Relaxed point defects in AtAgCd26Se26 (F-43m)

Each is one defect in a periodic cell, named by the atoms that it adds and removes. Nearby atoms may have rearranged, and its site needn't be the most stable one. Unless it was free, the lattice is the bulk crystal's, which may come from another functional.

One At vacancy (Ag2AtCd52Se52), relaxed in r2SCAN:
107
Lattice="-9.2356 -9.2356 0 9.2356 -9.2356 0 0 -18.4712 18.4712" pbc="T T T"
Se 0 -12.294 0
Se -3.058 -9.236 0
Se 3.058 -9.236 0
Se 0 -6.178 0
Se -3.09 -15.381 0.065
Se -6.145 -12.326 0.065
Cd 4.618 -13.853 1.506
Cd 1.534 -10.769 1.549
Cd -1.534 -7.702 1.549
Cd -1.55 -13.758 1.558
Cd -4.522 -10.786 1.558
Cd 4.522 -7.685 1.558
Cd 1.55 -4.713 1.558
Cd 1.868 -16.603 1.86
Cd 7.367 -11.104 1.86
Se -3.084 -18.414 3.086
Se -6.143 -15.378 3.104
Se -0.057 -15.387 3.086
Se 6.149 -15.385 3.071
Se -9.179 -12.319 3.086
Se -3.093 -12.328 3.104
Se 3.086 -12.322 3.071
Se -6.152 -9.292 3.086
Se 0 -9.236 3.083
Cd 4.614 -16.947 4.608
Ag -4.618 -13.853 4.627
Cd 1.525 -13.857 4.608
Cd 7.711 -13.85 4.608
Cd -1.555 -10.79 4.561
Cd 4.622 -10.76 4.608
Cd 1.555 -7.681 4.561
Cd 1.553 -20.024 4.718
Cd -1.553 -16.919 4.718
Se -6.127 -18.435 6.131
Se -9.199 -15.363 6.131
Se 3.076 -15.395 6.142
Se -0.036 -12.344 6.131
Se 6.159 -12.312 6.142
Se -3.108 -9.272 6.131
Se 0 -18.471 6.184
Se -3.095 -15.376 6.15
Se -6.141 -12.33 6.15
Cd 7.469 -16.704 7.463
Cd 1.767 -11.003 7.463
Cd 1.558 -23.025 7.686
Cd -1.544 -20.015 7.707
Cd 4.554 -20.029 7.686
Cd -4.554 -16.914 7.686
Cd 1.544 -16.928 7.707
Cd -1.558 -13.917 7.686
Cd 4.618 -13.853 7.689
Se 0 -21.547 9.236
Se -3.076 -18.471 9.236
Se 3.076 -18.471 9.236
Se -6.132 -15.367 9.208
Se 0 -15.396 9.236
Se -3.104 -12.339 9.208
At 0 -9.236 9.236
Se -3.104 -24.603 9.264
Se -6.132 -21.575 9.264
Cd 4.618 -23.089 10.782
Cd -1.558 -23.025 10.785
Cd -4.554 -20.029 10.785
Cd 1.544 -20.015 10.764
Cd -1.544 -16.928 10.764
Cd 4.554 -16.914 10.785
Cd 1.558 -13.917 10.785
Cd 1.767 -25.94 11.008
Cd 7.469 -20.238 11.008
Se -3.108 -27.67 12.34
Se -6.141 -24.612 12.321
Se -0.036 -24.599 12.34
Se 6.159 -24.63 12.329
Se -9.199 -21.579 12.34
Se -3.095 -21.566 12.321
Se 3.076 -21.548 12.329
Se -6.127 -18.508 12.34
Se 0 -18.471 12.287
Ag -4.618 -23.089 13.844
Cd -1.553 -20.024 13.753
Cd 1.553 -16.919 13.753
Cd 1.555 -29.261 13.911
Cd -1.555 -26.152 13.911
Cd 4.622 -26.182 13.863
Cd 1.525 -23.085 13.863
Cd 7.711 -23.093 13.863
Cd 4.614 -19.996 13.863
Se -6.152 -27.65 15.385
Se 0 -27.707 15.389
Se -9.179 -24.623 15.385
Se -3.093 -24.614 15.368
Se 3.086 -24.62 15.4
Se -6.143 -21.564 15.368
Se -0.057 -21.555 15.385
Se 6.149 -21.558 15.4
Se -3.084 -18.528 15.385
Cd 7.367 -25.838 16.611
Cd 1.868 -20.34 16.611
Cd 1.55 -32.229 16.913
Cd 4.522 -29.257 16.913
Cd -1.534 -29.241 16.922
Cd -4.522 -26.157 16.913
Cd 1.534 -26.173 16.922
Cd -1.55 -23.185 16.913
Cd 4.618 -23.089 16.965
Se -6.145 -24.617 18.406
Se -3.09 -21.561 18.406
